Relaxed structures: Ba4N2FBr

In Ba4N2FBr, one N atom in 8 was replaced by O, P or Ge. All runs used one cell of 32 atoms, in which the atoms and the lattice relaxed.

Ba4N2FBr (R-3m), relaxed in r2SCAN+rVV10:
{"group": "R-3m", "cell": {"a": 4.044, "c": 43.243}, "sites": [["Ba", "6c", 0, 0, 0.1264], ["Ba", "6c", 0, 0, 0.3912], ["Br", "3a", 0, 0, 0], ["F", "3b", 0, 0, 0.5], ["N", "6c", 0, 0, 0.2412]]}

O substituting for N in Ba4N2FBr (R-3m), 1 in 8, spin-polarized, relaxed in r2SCAN:
{"group": "R3m", "cell": {"a": 8.1, "c": 43.442}, "sites": [["Ba", "3a", 0, 0, 0.1272], ["Ba", "3a", 0, 0, 0.3903], ["Ba", "3a", 0, 0, 0.6088], ["Ba", "3a", 0, 0, 0.8739], ["Ba", "9b", 0.0004, 0.5002, 0.6089], ["Ba", "9b", 0.0004, 0.5002, 0.8741], ["Ba", "9b", 0.0041, 0.5021, 0.1263], ["Ba", "9b", 0.1676, 0.3353, 0.7248], ["Br", "3a", 0, 0, 0.002], ["Br", "9b", 0.1677, 0.3353, 0.334], ["F", "3a", 0, 0, 0.497], ["F", "9b", 0.005, 0.5025, 0.4988], ["N", "3a", 0, 0, 0.2413], ["N", "9b", 0.0004, 0.5002, 0.2415], ["N", "9b", 0.0009, 0.5005, 0.7584], ["O", "3a", 0, 0, 0.7588]]}

O substituting for N in Ba4N2FBr (R-3m), 1 in 8, spin-polarized, relaxed in PBEsol:
{"group": "R3m", "cell": {"a": 7.988, "c": 43.091}, "sites": [["Ba", "3a", 0, 0, 0.1101], ["Ba", "3a", 0, 0, 0.373], ["Ba", "3a", 0, 0, 0.6259], ["Ba", "3a", 0, 0, 0.8907], ["Ba", "9b", 0.0015, 0.5007, 0.1089], ["Ba", "9b", 0.1669, 0.3339, 0.959], ["Ba", "9b", 0.1669, 0.3339, 0.224], ["Ba", "9b", 0.1686, 0.3372, 0.7072], ["Br", "3a", 0, 0, 0.4979], ["Br", "9b", 0.002, 0.501, 0.4994], ["F", "3a", 0, 0, 0.0034], ["F", "9b", 0.1692, 0.3384, 0.3345], ["N", "3a", 0, 0, 0.2583], ["N", "9b", 0.1669, 0.3338, 0.5916], ["N", "9b", 0.1672, 0.3345, 0.0752], ["O", "3a", 0, 0, 0.7413]]}

O substituting for N in Ba4N2FBr (R-3m), 1 in 8, spin-polarized, relaxed in r2SCAN+rVV10:
{"group": "R3m", "cell": {"a": 8.055, "c": 43.094}, "sites": [["Ba", "3a", 0, 0, 0.1097], ["Ba", "3a", 0, 0, 0.3724], ["Ba", "3a", 0, 0, 0.6265], ["Ba", "3a", 0, 0, 0.8912], ["Ba", "9b", 0.0014, 0.5007, 0.1085], ["Ba", "9b", 0.1668, 0.3337, 0.9597], ["Ba", "9b", 0.1669, 0.3338, 0.2244], ["Ba", "9b", 0.1685, 0.337, 0.7066], ["Br", "3a", 0, 0, 0.498], ["Br", "9b", 0.002, 0.501, 0.4994], ["F", "3a", 0, 0, 0.0028], ["F", "9b", 0.1691, 0.3383, 0.3345], ["N", "3a", 0, 0, 0.2588], ["N", "9b", 0.1669, 0.3338, 0.5921], ["N", "9b", 0.1671, 0.3343, 0.0747], ["O", "3a", 0, 0, 0.7409]]}

P substituting for N in Ba4N2FBr (R-3m), 1 in 8, relaxed in r2SCAN:
{"group": "R3m", "cell": {"a": 8.276, "c": 43.55}, "sites": [["Ba", "3a", 0, 0, 0.1271], ["Ba", "3a", 0, 0, 0.3909], ["Ba", "3a", 0, 0, 0.6085], ["Ba", "3a", 0, 0, 0.8737], ["Ba", "9b", 0.0022, 0.5011, 0.8746], ["Ba", "9b", 0.0234, 0.5117, 0.1277], ["Ba", "9b", 0.1671, 0.3343, 0.9415], ["Ba", "9b", 0.1807, 0.3613, 0.7225], ["Br", "3a", 0, 0, 0.9963], ["Br", "9b", 0.0006, 0.5003, 0.9999], ["F", "3a", 0, 0, 0.5019], ["F", "9b", 0.1716, 0.3432, 0.8344], ["N", "3a", 0, 0, 0.2413], ["N", "9b", 0.1671, 0.3342, 0.5747], ["N", "9b", 0.1677, 0.3354, 0.0923], ["P", "3a", 0, 0, 0.7572]]}

P substituting for N in Ba4N2FBr (R-3m), 1 in 8, relaxed in PBEsol:
{"group": "R3m", "cell": {"a": 8.155, "c": 43.227}, "sites": [["Ba", "3a", 0, 0, 0.1269], ["Ba", "3a", 0, 0, 0.3907], ["Ba", "3a", 0, 0, 0.6091], ["Ba", "3a", 0, 0, 0.8741], ["Ba", "9b", 0.0021, 0.501, 0.8748], ["Ba", "9b", 0.0226, 0.5113, 0.1274], ["Ba", "9b", 0.1674, 0.3347, 0.9419], ["Ba", "9b", 0.1815, 0.3629, 0.722], ["Br", "3a", 0, 0, 0.996], ["Br", "9b", 0.0004, 0.5002, 0.0001], ["F", "3a", 0, 0, 0.5018], ["F", "9b", 0.1713, 0.3426, 0.8345], ["N", "3a", 0, 0, 0.2413], ["N", "9b", 0.1673, 0.3346, 0.5752], ["N", "9b", 0.1678, 0.3356, 0.0922], ["P", "3a", 0, 0, 0.7562]]}

P substituting for N in Ba4N2FBr (R-3m), 1 in 8, relaxed in r2SCAN+rVV10:
{"group": "R3m", "cell": {"a": 8.228, "c": 43.158}, "sites": [["Ba", "3a", 0, 0, 0.1276], ["Ba", "3a", 0, 0, 0.3911], ["Ba", "3a", 0, 0, 0.6087], ["Ba", "3a", 0, 0, 0.8731], ["Ba", "9b", 0.0017, 0.5008, 0.8741], ["Ba", "9b", 0.0225, 0.5113, 0.1283], ["Ba", "9b", 0.1673, 0.3347, 0.9415], ["Ba", "9b", 0.1813, 0.3625, 0.7224], ["Br", "3a", 0, 0, 0.996], ["Br", "9b", 0.0009, 0.5004, 0], ["F", "3a", 0, 0, 0.5023], ["F", "9b", 0.1699, 0.3398, 0.8343], ["N", "3a", 0, 0, 0.241], ["N", "9b", 0.1669, 0.3337, 0.5745], ["N", "9b", 0.1675, 0.335, 0.0927], ["P", "3a", 0, 0, 0.757]]}

Ge substituting for N in Ba4N2FBr (R-3m), 1 in 8, spin-polarized, relaxed in r2SCAN:
{"group": "R3m", "cell": {"a": 8.286, "c": 43.748}, "sites": [["Ba", "3a", 0, 0, 0.1272], ["Ba", "3a", 0, 0, 0.391], ["Ba", "3a", 0, 0, 0.6085], ["Ba", "3a", 0, 0, 0.8737], ["Ba", "9b", 0.003, 0.5015, 0.8749], ["Ba", "9b", 0.0287, 0.5144, 0.1284], ["Ba", "9b", 0.1673, 0.3347, 0.9413], ["Ba", "9b", 0.1846, 0.3691, 0.7215], ["Br", "3a", 0, 0, 0.995], ["Br", "9b", 0.0015, 0.5007, 0.9999], ["F", "3a", 0, 0, 0.5026], ["F", "9b", 0.1743, 0.3487, 0.8348], ["Ge", "3a", 0, 0, 0.7566], ["N", "3a", 0, 0, 0.2415], ["N", "9b", 0.1673, 0.3345, 0.5747], ["N", "9b", 0.1681, 0.3362, 0.0924]]}

Ge substituting for N in Ba4N2FBr (R-3m), 1 in 8, spin-polarized, relaxed in PBEsol:
{"group": "R3m", "cell": {"a": 8.16, "c": 43.423}, "sites": [["Ba", "3a", 0, 0, 0.1092], ["Ba", "3a", 0, 0, 0.373], ["Ba", "3a", 0, 0, 0.6258], ["Ba", "3a", 0, 0, 0.891], ["Ba", "9b", 0.002, 0.501, 0.8916], ["Ba", "9b", 0.0385, 0.5192, 0.1124], ["Ba", "9b", 0.1681, 0.3361, 0.9583], ["Ba", "9b", 0.1804, 0.3608, 0.7052], ["Br", "3a", 0, 0, 0.5055], ["Br", "9b", 0.1672, 0.3344, 0.8332], ["F", "3a", 0, 0, 0.9976], ["F", "9b", 0.0141, 0.507, 0.9986], ["Ge", "3a", 0, 0, 0.7448], ["N", "3a", 0, 0, 0.2587], ["N", "9b", 0.0016, 0.5008, 0.2581], ["N", "9b", 0.0031, 0.5015, 0.7409]]}

Ge substituting for N in Ba4N2FBr (R-3m), 1 in 8, spin-polarized, relaxed in r2SCAN+rVV10:
{"group": "R3m", "cell": {"a": 8.235, "c": 43.361}, "sites": [["Ba", "3a", 0, 0, 0.1087], ["Ba", "3a", 0, 0, 0.3724], ["Ba", "3a", 0, 0, 0.6269], ["Ba", "3a", 0, 0, 0.8913], ["Ba", "9b", 0.0018, 0.5009, 0.892], ["Ba", "9b", 0.0372, 0.5186, 0.1119], ["Ba", "9b", 0.1678, 0.3357, 0.9589], ["Ba", "9b", 0.1804, 0.3607, 0.7043], ["Br", "3a", 0, 0, 0.5054], ["Br", "9b", 0.1676, 0.3351, 0.8334], ["F", "3a", 0, 0, 0.997], ["F", "9b", 0.0107, 0.5054, 0.9987], ["Ge", "3a", 0, 0, 0.7437], ["N", "3a", 0, 0, 0.2589], ["N", "9b", 0.0005, 0.5003, 0.2588], ["N", "9b", 0.0022, 0.5011, 0.7405]]}
